Relaxed point defects in TeLi4As2MgCd (P3m1)

Each is one defect in a periodic cell, named by the atoms that it adds and removes. Nearby atoms may have rearranged, and its site needn't be the most stable one. Unless it was free, the lattice is the bulk crystal's, which may come from another functional.

One Te vacancy (As14Cd7Li28Mg7Te6), relaxed in r2SCAN+rVV10:
62
Lattice="-2.2192 -11.5311 0 -8.8766 7.6874 0 13.3149 -7.6874 -10.9485" pbc="T T T"
Li 4.328 -12.755 -9.965
Li 8.878 -12.811 -9.952
Li 2.223 -9.094 -9.964
Li 6.674 -8.973 -9.955
Li 11.204 -8.901 -9.969
Li 4.427 -5.138 -9.952
Li 8.873 -5.108 -9.955
Li 2.219 -11.531 -8.167
Li 6.648 -11.538 -8.186
Li 0.012 -7.691 -8.186
Li 4.431 -7.693 -8.185
Li 8.885 -7.69 -8.189
Li 2.217 -3.833 -8.186
Li 6.656 -3.835 -8.186
As 4.427 -12.807 -7.288
As -2.219 -8.966 -7.282
As 2.217 -8.981 -7.284
As 6.659 -8.969 -7.282
As 0.002 -5.122 -7.28
As 4.438 -5.129 -7.277
As 2.23 -1.275 -7.291
Mg -0.002 -10.251 -6.409
Mg 4.436 -10.251 -6.41
Mg -2.221 -6.402 -6.417
Mg 2.219 -6.41 -6.414
Mg 6.661 -6.407 -6.414
Mg 0.002 -2.557 -6.417
Mg 4.439 -2.565 -6.411
Cd -2.218 -8.966 -4.518
Cd 2.213 -8.974 -4.508
Cd -4.442 -5.123 -4.511
Cd 0.001 -5.118 -4.509
Cd 4.443 -5.13 -4.507
Cd -2.22 -1.28 -4.518
Cd 2.223 -1.281 -4.52
As -2.217 -6.403 -3.655
As 2.218 -6.408 -3.652
As 4.438 -2.566 -3.65
As -0.011 -10.257 -3.634
As -4.44 -2.561 -3.65
As 0 -2.55 -3.641
As -2.207 1.277 -3.636
Li -4.435 -7.697 -2.773
Li 0.004 -7.7 -2.772
Li -6.667 -3.841 -2.77
Li -2.211 -3.839 -2.773
Li 2.207 -3.84 -2.772
Li -4.428 0.008 -2.772
Li 0 -0.001 -2.797
Li -6.653 -6.423 -1.001
Li -2.207 -6.393 -1.003
Li -8.994 -2.636 -0.98
Li -4.454 -2.559 -1.001
Li -0.003 -2.428 -0.984
Li -2.098 1.219 -0.982
Li -6.658 1.28 -1.003
Te -4.407 -7.719 -0.006
Te -6.701 -3.854 -0.006
Te -2.204 -3.8 -0.007
Te -8.891 -0.044 -0.006
Te -4.394 0.01 -0.008
Te -6.688 3.875 -0.007
